Relaxed surfaces of VAlP4O14 (P21)

Miller indices refer to the conventional cell with roughly a = 4.9 Å, b = 12.2 Å, c = 9.1 Å, beta = 121.0°. A slab's termination, or an adsorbate's site, needn't be the most stable one. Unless it was free, the lattice is the bulk crystal's, which may come from another functional.

A (001) slab (4 Al, 56 O, 16 P and 4 V atoms), relaxed in r2SCAN+rVV10:
80
Lattice="4.8528 0 0 0 12.2316 0 0 0 31.9107" pbc="T T F"
O 3.696 11.561 8.096
O 1.326 11.829 8.253
O 1.119 9.264 8.682
O 1.985 3.88 8.838
Al 2.433 10.505 8.858
P 0.011 11.98 8.944
O 3.511 9.036 9.198
O 4.776 1.129 9.601
P 0.032 9.339 9.718
O 4.811 10.892 10.158
P 2.281 3.811 10.255
O 3.714 3.374 10.678
O 2.337 10.998 10.65
O 2.125 5.255 10.968
O 0.428 8.546 10.97
O 1.321 2.895 11.095
V 4.669 1.946 11.301
O 3.117 0.983 11.476
P 2.183 12.052 11.703
O 0.801 0.39 11.958
O 3.971 6.568 12.016
P 2.647 5.854 12.332
O 1.618 6.939 12.698
V 0.116 7.994 12.722
O 3.493 9.093 12.686
O 4.452 2.383 13.041
O 2.646 11.414 13.083
O 2.802 4.789 13.356
O 1.137 9.452 13.377
P 2.574 9.92 13.607
O 4.592 7.502 14.427
P 0.035 2.463 14.522
O 1.486 2.82 14.588
O 3.073 9.941 14.996
O 4.693 0.968 15.063
O 0.909 5.42 15.063
Al 2.411 4.329 15.165
O 3.947 3.321 15.291
P 4.715 6.37 15.519
O 3.357 5.819 15.801
O 1.695 11.935 16.11
P 0.336 0.254 16.392
O 1.104 9.436 16.62
Al 2.64 10.445 16.746
O 0.358 7.084 16.848
O 4.143 11.536 16.848
O 1.979 3.826 16.915
O 3.566 8.935 17.323
P 0.163 8.579 17.389
O 0.46 1.386 17.483
P 2.477 3.804 18.304
O 3.914 3.336 18.534
O 2.249 10.905 18.555
O 2.405 5.298 18.828
O 0.599 8.499 18.87
O 3.433 0.823 19.212
V 0.083 1.878 19.189
O 1.559 2.977 19.225
P 2.404 11.97 19.579
O 1.081 0.452 19.895
O 4.25 6.506 19.952
P 2.869 5.936 20.208
O 1.935 7.099 20.434
V 0.382 8.062 20.61
O 3.731 9.011 20.816
O 4.623 2.43 20.941
O 2.926 11.371 20.942
O 1.337 9.49 21.232
O 2.714 4.882 21.261
P 2.77 9.927 21.656
O 0.24 4.776 21.753
P 0.167 3.223 22.193
O 0.276 7.245 22.309
O 1.541 2.92 22.713
P 0.188 5.864 22.967
Al 2.618 4.389 23.053
O 3.066 9.996 23.072
O 3.933 3.148 23.229
O 3.725 5.713 23.658
O 1.355 5.445 23.815

A (11-1) slab (6 Al, 84 O, 24 P and 6 V atoms), relaxed in r2SCAN+rVV10 with the first 68 atoms held:
120
Lattice="7.7934 0 0 -0.1236 13.1585 0 0 0 30.2126" pbc="T T F"
O 5.268 11.773 11.554
O 0.583 3.356 11.749
O 5.284 3.57 11.789
O 6.743 7.428 11.814
O 7.087 9.911 11.809
O 2.386 10.095 11.927
P 4.234 12.893 11.933
O 4.792 8.94 11.954
P 0.342 6.719 12.126
Al 3.042 8.365 12.286
P 6.193 8.804 12.399
O 7.654 12.489 12.356
O 3.693 6.62 12.631
O 1.287 7.744 12.643
O 0.016 5.608 13.118
O 2.402 4.537 13.211
P 5.316 3.447 13.278
O 3.976 12.893 13.405
V 0.723 3.868 13.523
P 3.436 5.612 13.702
O 6.789 3.413 13.795
P 7.327 12.618 13.84
O 1.372 2.15 13.917
O 4.542 2.328 13.884
O 4.788 4.806 13.924
O 6.421 8.731 13.914
O 3.251 8.838 14.059
O 6.506 0.561 14.166
O 6.893 11.253 14.376
O 0.927 12.921 14.553
Al 4.751 0.768 14.851
O 1.005 9.567 14.868
O 2.971 6.134 15.013
P 1.6 1.166 15.07
O 0.901 4.303 15.309
P 2.477 9.237 15.267
V 7.071 9.711 15.378
O 3.001 0.959 15.488
O 3.006 10.67 15.729
O 4.822 12.383 15.846
O 5.391 9.985 16.063
O 0.707 1.567 16.258
O 5.407 1.782 16.299
O 6.866 5.64 16.324
O 7.21 8.122 16.319
O 2.51 8.307 16.436
P 4.358 11.105 16.443
O 4.916 7.152 16.463
P 0.466 4.93 16.635
Al 3.166 6.576 16.796
P 6.317 7.016 16.909
O -0.016 10.701 16.866
O 3.817 4.832 17.14
O 1.411 5.956 17.152
O 0.14 3.82 17.627
O 2.526 2.748 17.721
P 5.44 1.658 17.788
O 4.1 11.104 17.914
V 0.846 2.079 18.032
P 3.559 3.824 18.212
O 6.912 1.624 18.305
P 7.451 10.83 18.349
O 1.496 0.361 18.426
O 4.666 0.539 18.394
O 4.911 3.018 18.434
O 6.545 6.942 18.423
O 3.375 7.049 18.569
O 6.506 11.931 18.676
O 4.848 5.288 7.022
O 7.759 0.94 7.765
O 3.337 8.273 7.887
P 5.006 5.22 8.462
O 1.782 6.404 8.553
O 6.621 5.581 8.809
P 3.114 7.429 9.039
P 7.26 1.056 9.12
O 4.637 3.978 9.231
V 0.516 5.452 9.166
O 1.015 3.769 9.339
O 4.289 6.363 9.323
O 6.187 2.052 9.481
O 3.16 10.64 9.494
O 6.692 12.821 9.758
O 0.72 1.425 10.164
Al 4.716 2.61 10.4
O 2.714 7.856 10.422
O 0.88 11.324 10.386
P 1.357 2.789 10.54
O 2.834 2.663 10.679
P 2.436 10.987 10.707
O 0.703 6.021 10.8
V 7.04 11.587 10.965
O 2.867 12.455 11.248
O 4.755 1.028 11.294
O 7.06 9.443 18.865
O 1.071 11.133 19.003
Al 4.663 12.085 19.257
O 3.195 4.39 19.531
O 1.212 7.939 19.704
P 1.541 12.559 19.672
O 1.048 2.627 19.789
P 2.747 7.626 19.814
V 7.162 7.839 19.868
O 3.01 12.38 19.971
O 3.438 9.011 20.094
O 5.041 10.853 20.522
O 7.115 6.354 20.8
O 5.809 8.482 20.769
O 0.625 12.877 20.779
O 2.937 6.724 21.022
O 7.244 3.939 21.062
Al 3.328 5.019 21.139
P 4.61 9.536 21.115
P 0.833 3.113 21.274
O 5.057 4.984 21.477
O 1.911 4.138 21.69
P 6.551 5.178 21.774
O 0.657 2.003 22.216
O 4.244 9.386 22.509
O 6.97 5.466 23.136

A (10-1) slab (6 Al, 84 O, 24 P and 6 V atoms), relaxed in r2SCAN+rVV10 with the first 72 atoms held:
120
Lattice="7.7934 0 0 0 12.2316 0 0 0 32.3716" pbc="T T F"
O 1.411 7.525 11.728
O 3.001 2.267 12.023
O 7.016 11.426 12.045
O 3.817 6.476 12.131
O 0.707 3.116 12.515
O 5.407 3.331 12.474
O 6.545 8.91 12.546
O 3.375 9.064 12.642
O 4.946 0.786 12.995
O 0.14 5.714 12.957
O 1.128 10.039 13.124
O 2.526 4.753 13.439
P 3.559 5.934 13.499
V 7.194 10.362 13.545
O 3.129 11.382 13.518
P 2.601 9.88 13.617
P 5.44 3.764 13.903
V 0.846 4.246 13.975
O 4.911 5.266 14.002
P 4.481 12.05 14.021
O 5.515 10.869 14.081
O 6.912 3.924 14.396
O 3.095 6.902 14.525
O 0.107 11.83 14.563
O 4.666 2.948 14.879
O 1.496 2.795 14.975
O 7.334 9.232 15.005
O 2.633 9.446 15.047
O 4.224 0.36 15.389
O 1.024 5.31 15.475
O 5.039 8.383 15.498
O 6.63 1.41 15.792
P 7.575 0.266 15.895
O 6.99 6.926 15.926
Al 3.29 7.971 16.019
P 6.441 8.421 15.962
O 1.174 0.81 16.446
Al 4.875 1.855 16.353
P 1.724 2.305 16.41
P 0.59 6.381 16.477
O 1.535 7.525 16.579
O 3.125 2.267 16.874
O 7.14 11.426 16.896
O 3.941 6.476 16.982
O 5.531 3.331 17.325
O 0.83 3.116 17.366
O 6.669 8.91 17.397
O 3.498 9.064 17.493
O 5.069 0.786 17.846
O 0.263 5.714 17.808
O 1.252 10.039 17.975
O 2.649 4.753 18.29
P 3.683 5.934 18.35
V 7.318 10.362 18.397
O 3.253 11.382 18.369
P 2.725 9.88 18.468
P 5.563 3.764 18.754
V 0.97 4.246 18.826
O 5.035 5.266 18.854
O 5.639 10.869 18.933
P 4.605 12.05 18.873
O 7.036 3.924 19.247
O 3.219 6.902 19.376
O 0.231 11.83 19.415
O 4.79 2.948 19.73
O 1.619 2.795 19.826
O 7.458 9.232 19.857
O 2.757 9.446 19.898
O 4.347 0.36 20.24
O 1.148 5.31 20.327
O 5.163 8.383 20.349
O 6.753 1.41 20.644
O 3.489 6.426 7.184
O 4.967 3.31 7.46
O 1.863 4.94 8.452
P 3.217 6.017 8.543
P 5.088 3.712 8.847
O 6.722 4.125 9.1
O 4.343 5.092 9.239
V 0.637 4.224 9.414
O 2.831 6.987 9.641
O 0.073 11.893 9.625
O 4.659 2.8 9.972
O 1.324 2.764 10.142
O 7.213 9.239 10.103
O 0.779 5.335 10.686
O 4.843 8.454 10.664
P 7.434 0.171 10.912
O 6.418 1.3 10.94
P 6.309 8.564 11.02
O 6.772 6.943 11.132
Al 3.237 7.854 11.228
Al 4.857 1.948 11.566
P 1.573 2.225 11.617
O 1.009 0.802 11.664
P 0.348 6.494 11.683
P 0.023 0.378 20.689
O 7.155 6.918 20.707
Al 3.307 8.064 20.806
P 6.592 8.34 20.754
Al 4.927 1.739 21.144
O 1.392 0.827 21.239
P 1.856 2.448 21.351
O 1.746 7.416 21.431
P 0.731 6.286 21.459
O 3.321 2.338 21.708
O 7.385 11.451 21.686
O 6.84 8.88 22.229
O 0.951 3.123 22.269
O 3.505 8.916 22.399
O 5.333 0.871 22.73
O 0.298 5.777 22.747
V 7.527 10.34 22.958
O 3.821 11.208 23.132
O 1.443 10.241 23.272
P 3.076 9.828 23.524
P 4.948 12.133 23.828
O 6.301 11.056 23.92
O 3.197 9.425 24.912
O 4.675 0.311 25.187

A (001) slab (6 Al, 84 O, 24 P and 6 V atoms), relaxed in r2SCAN+rVV10 with the first 54 atoms held:
120
Lattice="4.8528 0 0 0 12.2316 0 0 0 39.7016" pbc="T T F"
O 0.84 5.329 15.011
O 3.189 9.965 14.981
O 4.687 0.849 15.071
Al 2.339 4.261 15.168
O 3.817 3.168 15.338
P 4.679 6.298 15.501
O 3.318 5.756 15.794
O 1.733 11.871 16.117
P 0.372 0.182 16.409
O 1.234 9.284 16.572
Al 2.713 10.377 16.743
O 0.364 6.965 16.84
O 1.862 3.849 16.93
O 4.211 11.445 16.9
O 0.458 1.363 17.441
P 0.278 8.467 17.371
O 3.701 8.901 17.375
P 2.362 3.811 18.319
O 3.802 3.321 18.51
O 2.197 10.822 18.512
O 0.809 8.308 18.83
O 2.34 5.306 18.869
O 3.314 0.806 18.994
V 4.818 1.87 19.134
O 1.429 3 19.236
P 2.324 11.966 19.454
O 1.001 0.401 19.814
O 4.249 6.517 19.887
P 2.926 5.85 20.247
O 3.821 9.116 20.465
V 0.432 7.985 20.568
O 1.936 6.922 20.707
O 2.91 11.422 20.833
O 4.441 2.192 20.871
O 3.053 4.706 21.19
O 1.448 9.437 21.191
P 2.888 9.927 21.383
P 0.119 2.351 22.331
O 1.549 2.785 22.327
O 4.791 7.479 22.26
O 1.039 5.329 22.802
O 3.388 9.965 22.772
O 0.033 0.849 22.862
Al 2.537 4.261 22.958
O 4.016 3.168 23.129
P 0.025 6.298 23.292
O 3.517 5.756 23.585
O 1.931 11.871 23.908
P 0.571 0.182 24.2
O 1.432 9.284 24.363
Al 2.911 10.377 24.534
O 0.563 6.965 24.631
O 2.061 3.849 24.721
O 4.409 11.445 24.691
O 3.681 11.537 8.127
O 1.313 11.761 8.257
O 1.118 9.211 8.703
O 1.925 3.804 8.889
Al 2.431 10.454 8.875
P 0.01 11.938 8.963
O 3.511 8.983 9.215
O 4.818 1.091 9.621
P 0.03 9.292 9.737
O 4.795 10.845 10.174
P 2.251 3.756 10.3
O 3.69 3.317 10.7
O 2.308 10.92 10.668
O 2.133 5.217 10.989
O 0.439 8.499 10.991
O 1.291 2.869 11.176
V 4.646 1.891 11.328
O 3.085 0.921 11.409
P 2.162 11.997 11.7
O 0.784 0.336 11.981
O 3.986 6.516 12.049
P 2.661 5.801 12.356
O 1.635 6.891 12.729
V 0.143 7.953 12.742
O 3.533 9.069 12.687
O 4.359 2.273 13.07
O 2.655 11.384 13.079
O 2.797 4.723 13.37
O 1.191 9.391 13.429
P 2.624 9.895 13.617
O 4.577 7.462 14.446
P 4.798 2.361 14.555
O 1.382 2.771 14.601
P 0.452 8.477 25.147
O 3.868 8.887 25.1
O 0.673 1.346 25.255
P 2.626 3.779 26.084
O 4.059 3.275 26.273
O 2.452 10.839 26.331
O 2.595 5.269 26.623
O 0.891 8.389 26.632
O 3.615 0.775 26.972
V 0.254 1.838 26.959
O 1.717 2.953 27.015
P 2.589 11.917 27.345
O 1.264 0.4 27.652
O 4.466 6.452 27.72
P 3.088 5.881 28.001
O 2.164 7.037 28.293
V 0.604 8.007 28.373
O 3.959 8.985 28.526
O 4.811 2.384 28.711
O 3.117 11.333 28.713
O 2.942 4.804 29.033
O 1.56 9.433 29.001
P 2.999 9.872 29.402
O 0.455 4.729 29.527
P 0.367 3.176 29.964
O 0.432 7.206 30.081
O 1.738 2.868 30.486
P 0.387 5.823 30.739
Al 2.819 4.338 30.826
O 3.325 9.92 30.813
O 4.132 3.095 30.998
O 3.937 5.645 31.445
O 1.569 5.421 31.575
